Relaxed structures from a DFT study of a Si dangling bond (backed by two Ge and one Si) near the interface of HfO2/SiO2 on Si0.75Ge0.25(001) strained to Si

They can include metastable forms and reference structures, such as a clean host or a free molecule. Learned potentials proposed many of the starting structures, and made any amorphous part.

A reaction's end (Ge22H7Hf33NO130Si100), relaxed in r2SCAN:
293
Lattice="10.8885 0 0 0 10.8885 0 1.0626 -0.3853 38.1647" pbc="T T T"
O 2.853 2.674 0.192
Si 4.135 3.69 0.229
O 8.429 8.088 0.18
Si 9.551 9.274 0.235
Si 2.076 7.079 0.308
Si 4.19 9.357 0.367
Si 7.763 1.856 0.488
Si 9.38 3.663 0.546
Si 7.276 6.979 0.459
Si 1.755 1.514 0.558
Si 0.343 8.151 1.546
Si 5.816 2.684 1.596
Si 3.173 5.451 1.574
Si 8.614 0.048 1.691
Ge 5.695 8.158 1.721
Ge 0.192 2.677 1.839
Ge 8.385 5.378 1.803
Ge 3.017 10.839 1.766
Si 4.474 1.339 3.04
Ge 1.689 4.177 3.007
Si 9.904 6.787 3.002
Ge 7.123 9.609 3.034
Si 4.404 6.741 3.118
Si 1.607 9.46 3.086
Si 6.999 4.035 3.158
Si 9.854 1.261 3.253
Ge 3.058 2.719 4.396
Si 0.306 5.469 4.447
Si 3.001 8.12 4.434
Ge 8.509 8.149 4.399
Si 5.741 0.004 4.478
Si 8.427 2.682 4.482
Si 5.73 5.426 4.533
Si 0.352 10.819 4.546
Si 7.082 1.344 5.839
Si 1.696 1.353 5.843
Si 4.355 4.081 5.841
Si 9.828 4.072 5.808
Si 1.648 6.797 5.813
Si 7.124 6.8 5.84
Si 4.372 9.5 5.817
Si 9.831 9.498 5.843
Si 3.053 0.01 7.205
Ge 8.453 -0.023 7.21
Si 0.299 2.708 7.195
Ge 5.697 2.692 7.203
Ge 2.991 5.442 7.219
Si 8.493 5.448 7.196
Ge 0.267 8.111 7.218
Si 5.744 8.153 7.207
Si 4.369 1.343 8.631
Si 9.829 1.353 8.579
Si 1.619 4.074 8.598
Ge 7.082 4.104 8.581
Si 4.395 6.793 8.593
Si 9.794 6.772 8.638
Ge 1.648 9.543 8.582
Si 7.084 9.505 8.607
Si 3.018 2.761 9.948
Si 5.762 0.001 9.973
Si 11.117 -0.025 9.959
Ge 8.433 2.68 9.989
Si 5.708 5.442 9.989
Si 11.163 5.42 9.988
Ge 3.036 8.153 9.996
Si 8.432 8.155 9.986
Si 1.623 1.37 11.184
Si 9.766 4.094 11.326
Si 7.051 6.808 11.332
Si 4.437 9.546 11.327
Si 7.067 1.322 11.432
Si 4.377 4.088 11.398
Si 1.625 6.785 11.361
Si 9.762 9.52 11.393
Ge 3.027 0.085 12.56
Ge 11.111 2.634 12.583
Si 3.034 5.51 12.736
Ge 8.395 5.453 12.736
Si 11.157 8.152 12.721
Si 8.394 -0.047 12.833
Si 5.722 2.705 12.804
Ge 5.737 8.172 12.781
Ge 1.611 4.055 13.915
Si 1.698 9.575 13.914
Si 4.346 1.316 14.133
Si 9.813 1.303 14.103
Si 9.797 6.829 14.123
Si 7.034 4.088 14.199
Si 4.28 6.903 14.212
Ge 7.077 9.506 14.38
Si 0.587 0.155 15.327
Si 2.679 2.486 15.266
Si 10.97 5.19 15.276
Si 8.754 2.953 15.359
Si 3.299 8.752 15.403
Si 5.873 5.748 15.472
Si 5.104 10.395 15.452
Si 8.286 7.818 15.65
O 1.616 1.347 15.773
O 9.871 4.074 15.84
O 7.104 6.728 15.923
H 0.856 5.793 16.381
O 3.066 3.308 16.609
O 8.196 2.184 16.69
O 11.213 10.22 16.727
H 5.359 -0.073 16.86
O 5.105 5.418 16.874
O 2.505 8.632 16.87
O 8.924 8.092 17.14
Si 1.293 9.345 17.713
O 6.475 3.572 18.031
Si 7.848 2.726 18.177
Si 2.585 3.382 18.151
O 10.027 5.908 18.163
O 1.061 3.975 18.272
Si 5.303 4.66 18.279
Si 9.794 7.498 18.382
O 11.235 8.233 18.413
O 9.212 3.472 18.685
O 2.675 1.901 18.765
O 3.822 4.224 18.811
Si 10.491 4.495 18.832
O 1.959 10.263 18.866
O 7.404 1.523 19.134
O 5.927 5.589 19.448
Si 2.039 0.763 19.701
O 8.992 7.742 19.797
O 11.417 1.286 20.033
O 6.615 10.094 20.142
Si 7.488 0.564 20.419
O 10.693 4.765 20.402
O 9.086 0.278 20.594
Si 6.324 5.213 20.974
O 2.885 0.588 21.059
Si 10.351 1.057 21.202
O 7.767 4.56 21.258
Si 9.147 8.015 21.392
Hf 5.931 8.834 21.477
O 5.214 4.187 21.598
O 6.308 6.69 21.667
O 7.033 1.23 21.809
O 3.185 5.786 21.83
O 10.299 8.996 21.756
O 9.976 2.441 22.043
Hf 9.656 4.491 21.994
O 4.076 8.263 22.037
O 9.271 6.609 22.25
O 7.795 8.59 22.199
O 2.778 3.17 22.325
O 1.48 7.727 22.312
Si 3.817 4.391 22.357
O 11.017 0.321 22.484
Si 2.945 7.217 22.531
O 5.331 10.312 22.735
Hf 3.079 1.069 22.966
O 11.22 4.846 23.31
Hf 11.519 9.271 23.286
Hf 7.508 6.667 23.483
O 2.522 9.983 23.461
Hf 6.511 0.891 23.695
O 4.84 2.004 23.733
O 1.522 1.853 23.909
O 3.764 4.623 24.016
O 6.391 5.045 23.984
Hf 10.363 1.581 24.1
O 8.783 4.903 24.104
O 8.336 2.032 24.16
O 3.276 7.236 24.209
O 5.806 7.655 24.185
Hf 1.766 3.865 24.346
Hf 4.374 9.232 24.287
O 11.391 7.87 24.82
Hf 10.351 6.083 24.879
O 8.646 7.505 24.925
O 10.536 10.636 24.862
Hf 4.956 5.965 25.144
O 6.144 10.193 25.051
O 3.651 0.391 25.205
Hf 7.43 3.653 25.173
O 10.912 3.103 25.412
O 1.293 5.522 25.632
O 6.507 1.719 25.707
Hf 4.462 2.254 25.871
O 2.637 3.056 26.075
O 5.51 4.058 26.094
Hf 2.09 7.352 26.171
O 3.643 8.819 26.184
O 6.595 6.336 26.473
O 9.669 6.032 26.733
O 3.689 6.054 26.686
O 8.508 9.818 26.664
Hf 6.741 -0.184 26.915
Hf 8.202 7.644 26.921
Hf 10.437 10.456 26.914
O 1.353 0.811 26.952
O 1.211 9.159 27.004
Hf 2.927 10.522 27.049
O 7.899 3.827 27.072
O 9.814 1.483 27.201
Hf 0.853 2.757 27.323
O 4.591 0.96 27.512
O 6.39 8.889 27.727
Hf 6.403 4.984 28.045
O 9.898 7.996 28.123
O 1.883 6.955 28.237
O 10.3 3.96 28.314
O 7.16 1.183 28.363
Hf 8.776 2.561 28.525
O 2.132 3.872 28.49
O 4.789 3.744 28.615
Hf 3.305 5.522 28.695
O 7.912 6.266 28.679
Hf 9.847 5.909 28.865
O 5.146 6.46 29.038
O 2.685 9.805 29.009
O 10.547 10.36 28.981
Hf 11.65 8.549 29.106
Hf 5.471 1.93 29.348
O 0.853 1.908 29.427
O 7.157 3.499 29.558
Hf 5.684 8.42 29.567
O 5.295 10.553 29.845
O 3.596 1.564 30.061
O 10.953 6.988 30.241
O 9.21 1.964 30.416
Hf 2.234 3.023 30.356
O 7.315 8.424 30.542
O 2.844 5.108 30.591
Hf 10.805 0.529 30.652
O 9.352 4.799 30.715
Hf 3.485 10.422 30.7
O 4.271 8.527 31.042
O 0.865 9.382 30.996
O 5.708 2.511 31.415
Hf 7.755 3.242 31.55
O 11.724 3.747 31.703
O 1.725 0.913 31.805
Si 10.375 4.62 31.937
Si 7.585 8.42 32.137
O 9.725 -0.113 32.179
O 3.341 3.36 32.345
Hf 11.019 7.928 32.263
O 6.878 4.878 32.36
O 2.218 7.191 32.398
O 9.021 7.782 32.382
O 7.756 1.632 32.725
Si 4.674 2.519 32.685
Hf 2.31 5.162 32.662
O 11.054 5.85 32.723
O 6.305 7.568 32.783
O 2.948 9.803 32.837
O 7.338 9.891 32.759
O 4.084 1.003 32.859
Si 8.408 0.199 33.039
O 9.366 3.771 32.953
O 4.521 5.946 33.14
Hf 3.861 7.959 33.08
Si 2.546 0.45 33.152
Si 6.162 5.971 33.267
O 5.352 3.007 34.087
O 11.062 8.735 34.083
O 8.793 0.156 34.627
O 1.9 0.755 34.577
O 11.147 3.267 34.636
Si 9.611 3.713 34.593
O 2.294 5.244 34.618
O 6.865 6.074 34.744
O 3.213 7.698 34.964
O 9.31 5.167 35.181
O 8.613 2.728 35.344
O 9.044 7.683 35.467
Si 10.612 8.202 35.532
O 6.588 1.204 35.634
Si 5.422 2.304 35.568
H 11.475 3.4 35.554
Si 8.226 6.287 35.611
Si 2.277 6.521 35.601
Si 8.192 1.203 35.679
O 4.13 1.363 35.711
Si 2.54 1.427 35.922
O 11.616 6.963 35.878
H 2.175 2.827 36.036
O 5.565 3.405 36.77
O 10.8 9.242 36.799
H 10.727 4.846 36.969
O 2.741 5.969 37.069
O 8.666 0.815 37.155
O 7.805 6.066 37.167
O 2.175 0.621 37.282
N 11.174 3.988 37.281
H 1.261 4.228 37.43
H 5.902 9.622 37.364
O 4.149 7.888 37.993

A reaction's end (Ge22H7Hf33NO130Si100), relaxed in HSE06:
293
Lattice="10.8885 0 0 0 10.8885 0 1.0626 -0.3853 38.1647" pbc="T T T"
O 2.766 2.797 0.104
O 8.337 8.079 0.151
Si 9.456 9.26 0.231
Si 1.565 1.726 0.348
Si 4.022 3.833 0.252
Si 2.071 7.132 0.296
Si 4.108 9.463 0.34
Si 9.175 3.601 0.415
Si 7.179 6.975 0.421
H 10.753 5.701 0.488
Si 7.483 1.819 0.563
Si 0.244 8.142 1.513
Ge 2.806 0.07 1.592
Si 5.614 2.716 1.643
Si 3.058 5.508 1.641
Si 8.449 0.015 1.654
Ge 8.218 5.337 1.741
Ge 5.575 8.177 1.661
Ge 10.889 2.694 1.772
Si 4.246 1.371 2.999
Ge 1.513 4.187 2.976
Si 9.764 6.761 2.951
Si 1.502 9.512 2.998
Ge 6.998 9.586 3.014
Si 6.857 4.043 3.15
Si 4.317 6.79 3.129
Si 9.713 1.246 3.188
Si 5.581 0.022 4.398
Ge 2.883 2.741 4.383
Si 8.311 2.687 4.432
Si 0.165 5.486 4.423
Ge 8.384 8.131 4.369
Si 2.891 8.183 4.385
Si 5.627 5.451 4.529
Si 0.227 10.828 4.487
Si 1.532 6.831 5.749
Si 1.55 1.357 5.819
Si 6.946 1.35 5.766
Si 4.225 4.099 5.801
Si 9.703 4.076 5.777
Si 7.018 6.806 5.839
Si 4.258 9.53 5.787
Si 9.718 9.498 5.789
Ge 8.329 -0.014 7.144
Si 2.937 0.032 7.172
Ge 5.58 2.703 7.151
Si 11.061 2.72 7.167
Si 8.387 5.449 7.177
Ge 2.872 5.473 7.169
Ge 11.046 8.126 7.176
Si 5.633 8.176 7.173
Si 9.707 1.356 8.532
Ge 6.972 4.103 8.546
Si 4.289 6.807 8.55
Ge 1.544 9.552 8.545
Si 4.264 1.356 8.593
Si 1.512 4.09 8.552
Si 9.698 6.779 8.604
Si 6.982 9.519 8.567
Si 5.666 0.014 9.935
Si 11.009 -0.012 9.909
Si 2.92 2.781 9.9
Si 5.604 5.455 9.943
Si 8.337 8.168 9.942
Ge 8.33 2.683 9.954
Si 11.071 5.432 9.953
Ge 2.94 8.165 9.96
Si 1.526 1.381 11.126
Si 9.677 4.099 11.284
Si 1.538 6.793 11.327
Si 6.958 6.816 11.281
Si 4.351 9.55 11.291
Si 9.67 9.53 11.349
Si 6.974 1.326 11.4
Si 4.283 4.1 11.354
Ge 2.934 0.097 12.504
Ge 11.032 2.642 12.542
Si 2.958 5.525 12.699
Ge 8.308 5.465 12.685
Ge 5.662 8.177 12.747
Si 11.072 8.168 12.676
Si 8.314 -0.04 12.795
Si 5.633 2.718 12.757
Ge 1.543 4.06 13.874
Si 1.623 9.581 13.869
Si 4.263 1.318 14.071
Si 9.744 1.302 14.062
Si 6.959 4.09 14.149
Si 9.717 6.838 14.069
Si 4.218 6.897 14.186
Ge 7.015 9.507 14.346
Si 2.618 2.49 15.224
Si 10.889 5.197 15.215
Si 0.527 0.165 15.291
Si 8.684 2.956 15.306
Si 3.239 8.757 15.34
Si 5.826 5.744 15.444
Si 5.032 10.402 15.387
Si 8.235 7.818 15.625
O 1.544 1.367 15.724
O 9.785 4.09 15.772
O 7.048 6.736 15.88
H 0.759 5.801 16.329
O 8.149 2.192 16.649
O 3.044 3.288 16.571
O 11.18 10.239 16.7
H 5.268 -0.059 16.796
O 2.463 8.645 16.814
O 5.116 5.385 16.867
O 8.887 8.056 17.119
Si 1.268 9.358 17.669
Si 2.58 3.372 18.114
O 6.462 3.53 18.067
Si 7.853 2.707 18.151
O 1.061 3.973 18.23
O 10.034 5.906 18.167
Si 5.306 4.636 18.274
Si 9.783 7.493 18.356
O 11.211 8.247 18.366
O 9.217 3.466 18.63
O 2.662 1.897 18.74
O 3.816 4.206 18.781
Si 10.495 4.481 18.802
O 1.954 10.258 18.826
O 7.469 1.485 19.11
O 5.935 5.561 19.447
Si 2.052 0.747 19.674
O 9.014 7.742 19.79
O 11.438 1.252 20.045
O 6.66 10.068 20.13
Si 7.526 0.539 20.403
O 10.709 4.707 20.375
O 9.116 0.245 20.613
O 2.915 0.571 21.021
Si 6.375 5.181 20.96
Si 10.381 1.02 21.216
O 7.815 4.528 21.243
Si 9.194 7.979 21.385
Hf 5.994 8.788 21.452
O 5.271 4.158 21.595
O 6.37 6.653 21.661
O 7.059 1.208 21.787
O 3.243 5.758 21.832
O 10.354 8.937 21.777
Hf 9.704 4.454 21.985
O 4.151 8.225 22.045
O 10.027 2.404 22.058
O 9.312 6.565 22.228
O 7.846 8.55 22.199
O 2.847 3.146 22.33
O 1.555 7.704 22.313
Si 3.881 4.367 22.354
O 11.039 0.272 22.495
Si 3.014 7.187 22.534
O 5.413 10.253 22.732
Hf 3.131 1.033 22.929
O 11.272 4.8 23.308
Hf 0.697 9.233 23.291
O 2.593 9.957 23.442
Hf 7.573 6.629 23.484
Hf 6.575 0.845 23.677
O 4.887 1.932 23.728
O 1.582 1.817 23.879
O 3.837 4.597 24.009
O 6.466 5.004 23.984
Hf 10.434 1.54 24.11
O 8.85 4.861 24.106
O 8.403 1.979 24.159
O 3.347 7.207 24.206
O 5.877 7.602 24.206
Hf 1.839 3.827 24.334
Hf 4.443 9.19 24.282
O 11.461 7.826 24.821
Hf 10.424 6.03 24.885
O 8.727 7.436 24.937
O 10.641 10.609 24.894
O 6.219 10.152 25.048
Hf 5.038 5.913 25.15
O 3.711 0.328 25.224
Hf 7.496 3.604 25.172
O 11.004 3.061 25.418
O 1.374 5.481 25.613
O 6.571 1.674 25.681
Hf 4.534 2.186 25.86
O 2.712 3.005 26.051
O 5.583 4.004 26.091
Hf 2.155 7.312 26.171
O 3.707 8.77 26.183
O 6.7 6.263 26.485
O 3.754 6.022 26.67
O 8.612 9.765 26.676
O 9.789 5.995 26.763
Hf 6.83 -0.244 26.906
Hf 8.306 7.576 26.935
Hf 10.53 10.425 26.948
O 1.459 0.77 27.015
O 1.281 9.117 27.031
O 7.987 3.749 27.067
Hf 3.021 10.468 27.064
O 9.933 1.453 27.201
Hf 0.941 2.708 27.319
O 4.692 0.898 27.502
O 6.512 8.818 27.707
Hf 6.515 4.915 28.053
O 1.943 6.896 28.228
O 9.977 7.929 28.18
O 7.265 1.139 28.333
O 10.389 3.912 28.358
Hf 8.877 2.495 28.536
O 2.245 3.782 28.483
O 4.913 3.681 28.628
Hf 3.382 5.465 28.654
O 8.028 6.171 28.702
Hf 9.96 5.855 28.906
O 5.225 6.394 29.002
O 2.77 9.716 29.027
O 10.623 10.325 29.028
Hf 0.833 8.507 29.135
Hf 5.603 1.885 29.357
O 0.924 1.864 29.517
Hf 5.792 8.327 29.535
O 7.302 3.458 29.567
O 5.419 10.481 29.794
O 3.738 1.507 30.052
O 11.068 6.933 30.273
O 9.273 1.865 30.424
Hf 2.358 2.963 30.365
O 2.904 5.098 30.54
O 7.401 8.215 30.526
Hf 10.893 0.48 30.742
Hf 3.624 10.369 30.661
O 9.551 4.645 30.912
O 4.427 8.475 31.026
O 0.9 9.353 31.043
O 5.856 2.493 31.403
Hf 7.937 3.225 31.557
O 1.95 0.847 31.752
O 1.068 3.682 31.826
Si 10.589 4.494 32.129
Si 7.731 8.399 32.093
O 3.513 3.379 32.23
O 7.079 4.909 32.234
Hf 11.176 7.858 32.302
O 9.886 0.088 32.443
O 2.417 7.205 32.402
O 9.187 7.837 32.364
O 7.476 9.937 32.485
Hf 2.524 5.181 32.619
Si 4.835 2.59 32.675
O 7.816 1.684 32.775
O 11.255 5.806 32.779
O 3.23 9.832 32.815
O 6.519 7.576 32.898
O 4.256 1.11 33.035
Si 8.417 0.234 33.095
Si 2.753 0.457 33.132
O 4.748 5.944 33.103
Hf 4.091 7.95 33.071
O 9.772 3.597 33.238
Si 6.395 5.928 33.243
O 5.43 3.29 34.022
O 11.213 8.692 34.106
O 1.928 0.732 34.454
O 2.475 5.248 34.585
O 7.219 5.83 34.647
O 8.26 0.046 34.716
Si 9.976 3.399 34.897
O 3.458 7.684 34.941
O 11.522 2.854 35.199
O 8.735 2.493 35.333
O 9.306 7.42 35.416
O 3.475 2.503 35.485
Si 5.105 2.751 35.543
O 9.653 4.876 35.48
Si 10.783 8.127 35.543
Si 1.952 1.902 35.581
Si 8.498 6.036 35.631
Si 2.519 6.517 35.578
Si 7.798 1.22 35.729
O 6.178 1.519 35.667
O 11.886 6.996 35.92
O 5.43 3.728 36.808
O 10.8 9.188 36.798
O 1.856 1.221 37.043
O 2.999 5.962 37.03
H 10.232 2.896 37.135
H 11.194 5.23 37.147
O 7.854 5.986 37.116
O 8.141 0.82 37.236
H 5.844 9.669 37.32
H 1.582 4.325 37.546
N 11.585 4.669 37.902
O 4.044 8.008 37.997

A reaction's end (Ge22H7Hf33NO130Si100), relaxed in HSE06:
293
Lattice="10.8885 0 0 0 10.8885 0 1.0626 -0.3853 38.1647" pbc="T T T"
O 2.938 2.625 0.115
Si 4.059 3.806 0.232
O 8.363 8.087 0.172
Si 9.486 9.263 0.211
Si 1.648 1.654 0.322
Si 2.026 7.12 0.288
Si 4.124 9.411 0.32
Si 7.238 6.947 0.408
Si 7.458 1.747 0.511
Si 9.082 3.512 0.501
Si 0.259 8.148 1.517
Ge 2.852 0.02 1.609
Si 8.502 0.02 1.649
Si 5.674 2.758 1.65
Si 3.056 5.489 1.597
Ge 5.614 8.145 1.638
Ge 0.086 2.714 1.704
Ge 8.299 5.344 1.797
Si 4.296 1.367 2.978
Ge 1.542 4.2 2.967
Si 9.82 6.78 2.969
Si 1.52 9.503 3.009
Ge 7.02 9.587 2.99
Si 4.325 6.771 3.094
Si 9.759 1.292 3.156
Si 6.896 4.066 3.183
Si 5.614 0.022 4.39
Ge 2.916 2.737 4.358
Si 8.349 2.696 4.439
Si 0.202 5.487 4.432
Ge 8.409 8.142 4.359
Si 2.917 8.17 4.375
Si 0.25 -0.04 4.471
Si 5.629 5.463 4.531
Si 6.98 1.346 5.761
Si 1.581 1.364 5.807
Si 4.242 4.095 5.796
Si 9.734 4.083 5.783
Si 1.569 6.829 5.756
Si 7.036 6.817 5.828
Si 4.283 9.527 5.774
Si 9.741 9.515 5.776
Ge 8.356 -0.013 7.147
Ge 5.607 2.702 7.14
Si 2.961 0.03 7.16
Si 0.205 2.723 7.165
Ge 2.899 5.468 7.176
Si 8.405 5.459 7.17
Ge 11.071 8.135 7.163
Si 5.656 8.182 7.17
Si 9.734 1.36 8.53
Ge 6.993 4.107 8.538
Si 4.315 6.809 8.549
Ge 1.567 9.556 8.539
Si 4.287 1.357 8.584
Si 1.535 4.091 8.556
Si 9.72 6.788 8.594
Si 7.004 9.522 8.567
Si 5.685 0.017 9.931
Si 11.033 -0.011 9.908
Ge 8.352 2.688 9.949
Si 2.944 2.78 9.899
Si 11.088 5.438 9.948
Si 5.627 5.456 9.942
Si 8.357 8.17 9.94
Ge 2.96 8.167 9.955
Si 1.548 1.383 11.126
Si 9.695 4.105 11.282
Si 1.556 6.796 11.323
Si 6.979 6.817 11.281
Si 9.691 9.532 11.347
Si 4.37 9.553 11.287
Si 6.993 1.331 11.395
Si 4.304 4.102 11.353
Ge 2.954 0.098 12.505
Ge 11.049 2.645 12.538
Si 2.975 5.527 12.696
Ge 8.325 5.465 12.688
Ge 5.679 8.178 12.744
Si 11.089 8.169 12.674
Si 8.331 -0.038 12.79
Si 5.652 2.72 12.757
Ge 1.559 4.064 13.872
Si 1.639 9.582 13.867
Si 4.281 1.321 14.073
Si 9.759 1.305 14.059
Si 9.735 6.84 14.07
Si 6.974 4.092 14.152
Si 4.233 6.901 14.183
Ge 7.031 9.508 14.342
Si 2.632 2.493 15.225
Si 10.906 5.198 15.217
Si 0.54 0.164 15.287
Si 8.697 2.955 15.31
Si 3.252 8.761 15.343
Si 5.836 5.747 15.446
Si 5.049 10.404 15.387
Si 8.249 7.821 15.624
O 1.558 1.366 15.714
O 9.801 4.089 15.767
O 7.06 6.739 15.872
H 0.777 5.8 16.331
O 8.162 2.189 16.649
O 3.044 3.29 16.573
O 11.19 10.239 16.693
H 5.291 -0.059 16.794
O 2.474 8.651 16.814
O 5.12 5.396 16.865
O 8.897 8.06 17.116
Si 1.275 9.362 17.671
O 6.468 3.538 18.042
Si 2.581 3.374 18.119
Si 7.855 2.711 18.15
O 1.063 3.979 18.234
O 10.041 5.909 18.162
Si 5.311 4.64 18.272
Si 9.789 7.496 18.359
O 11.219 8.249 18.362
O 9.219 3.471 18.627
O 2.661 1.9 18.744
O 3.822 4.208 18.776
Si 10.496 4.486 18.808
O 1.957 10.264 18.826
O 7.458 1.496 19.112
O 5.939 5.558 19.447
Si 2.05 0.751 19.682
O 9.015 7.745 19.786
O 11.434 1.254 20.046
O 6.652 10.074 20.128
Si 7.518 0.545 20.404
O 10.703 4.713 20.379
O 9.11 0.254 20.605
O 2.911 0.574 21.029
Si 6.368 5.184 20.966
Si 10.374 1.025 21.217
O 7.807 4.528 21.247
Si 9.186 7.983 21.384
Hf 5.984 8.797 21.455
O 5.259 4.163 21.596
O 6.362 6.657 21.661
O 7.053 1.211 21.79
O 3.232 5.762 21.833
O 10.346 8.942 21.771
Hf 9.696 4.458 21.993
O 4.141 8.228 22.041
O 10.018 2.409 22.056
O 9.3 6.57 22.227
O 7.838 8.556 22.195
O 2.837 3.149 22.335
O 1.545 7.708 22.31
Si 3.87 4.372 22.36
O 11.027 0.276 22.497
Si 3.003 7.192 22.534
O 5.404 10.258 22.734
Hf 3.12 1.038 22.943
O 11.261 4.805 23.313
Hf 0.684 9.235 23.291
O 2.579 9.957 23.442
Hf 7.562 6.634 23.487
Hf 6.565 0.852 23.682
O 4.878 1.94 23.73
O 1.566 1.823 23.882
O 3.824 4.604 24.013
O 6.456 5.01 23.987
Hf 10.42 1.544 24.114
O 8.839 4.867 24.106
O 8.39 1.988 24.161
O 3.336 7.214 24.205
O 5.867 7.609 24.209
Hf 1.827 3.831 24.343
Hf 4.43 9.195 24.284
O 11.447 7.825 24.818
Hf 10.41 6.031 24.894
O 8.715 7.441 24.942
O 10.619 10.612 24.892
O 6.201 10.161 25.051
O 3.692 0.339 25.213
Hf 7.484 3.61 25.183
Hf 5.028 5.918 25.155
O 10.987 3.067 25.423
O 1.36 5.485 25.621
O 6.561 1.679 25.685
Hf 4.522 2.191 25.866
O 2.699 3.006 26.054
O 5.569 4.008 26.09
Hf 2.141 7.318 26.173
O 3.691 8.779 26.181
O 6.69 6.261 26.489
O 3.741 6.031 26.671
O 8.587 9.773 26.682
O 9.768 5.991 26.769
Hf 6.801 -0.237 26.914
Hf 8.284 7.586 26.939
Hf 10.507 10.432 26.949
O 1.435 0.776 27.003
O 1.26 9.12 27.024
O 7.972 3.75 27.078
Hf 2.996 10.475 27.059
O 9.911 1.46 27.207
Hf 0.919 2.71 27.329
O 4.676 0.893 27.496
O 6.485 8.815 27.697
Hf 6.504 4.915 28.065
O 1.931 6.905 28.231
O 9.958 7.93 28.172
O 7.243 1.149 28.339
O 10.367 3.914 28.381
O 2.228 3.786 28.48
Hf 8.859 2.492 28.561
O 4.903 3.679 28.626
Hf 3.366 5.468 28.658
O 8.007 6.181 28.719
Hf 9.936 5.854 28.903
O 5.213 6.389 29.005
O 2.732 9.736 29.019
O 10.606 10.325 29.021
Hf 11.697 8.508 29.134
Hf 5.592 1.895 29.37
O 0.904 1.864 29.509
Hf 5.771 8.331 29.53
O 7.297 3.474 29.59
O 5.4 10.478 29.784
O 3.724 1.513 30.048
O 11.03 6.924 30.265
O 9.246 1.838 30.433
Hf 2.336 2.965 30.366
O 2.886 5.096 30.537
O 7.395 8.281 30.504
Hf 3.605 10.372 30.647
Hf 10.874 0.472 30.744
O 9.527 4.583 31.01
O 4.375 8.463 30.991
O 11.742 9.335 31.042
O 5.845 2.496 31.404
Hf 7.933 3.231 31.601
O 1.931 0.844 31.749
O 1.071 3.668 31.835
Si 7.688 8.406 32.085
O 3.503 3.38 32.226
Si 10.568 4.409 32.234
O 7.058 4.898 32.327
Hf 11.115 7.82 32.287
O 9.86 0.062 32.423
O 2.355 7.2 32.377
O 9.121 7.793 32.369
O 7.45 9.929 32.538
Hf 2.488 5.172 32.616
Si 4.821 2.591 32.67
O 7.789 1.678 32.802
O 11.232 5.777 32.786
O 6.431 7.581 32.816
O 3.22 9.832 32.783
O 4.247 1.107 33.022
Hf 4.019 7.948 33.047
Si 8.411 0.234 33.101
Si 2.745 0.453 33.122
O 4.668 5.941 33.081
Si 6.308 5.954 33.244
O 9.851 3.456 33.339
O 5.42 3.289 34.017
O 11.144 8.709 34.073
O 1.964 0.67 34.475
O 2.415 5.24 34.588
O 8.314 0.076 34.728
O 7.001 6.009 34.718
O 3.346 7.692 34.917
Si 10.009 3.471 35.109
O 9.47 5.044 35.083
O 11.576 2.785 35.191
O 9.165 7.575 35.426
O 3.498 2.466 35.497
O 8.736 2.538 35.497
Si 5.113 2.74 35.532
Si 8.397 6.152 35.535
Si 2.395 6.53 35.548
Si 10.698 8.165 35.51
Si 1.978 1.859 35.584
Si 7.808 1.236 35.728
O 6.189 1.517 35.661
O 11.745 6.975 35.861
O 5.435 3.731 36.796
O 10.798 9.21 36.786
O 1.924 1.132 37.043
H 11.281 4.383 37.033
O 2.839 6.008 37.025
N 10.366 3.94 37.059
O 7.971 5.921 37.103
O 8.079 0.728 37.236
H 9.716 4.713 37.152
H 2.291 4.101 37.325
H 5.839 9.636 37.299
H 1.956 3.608 37.775
O 4.059 7.957 37.995
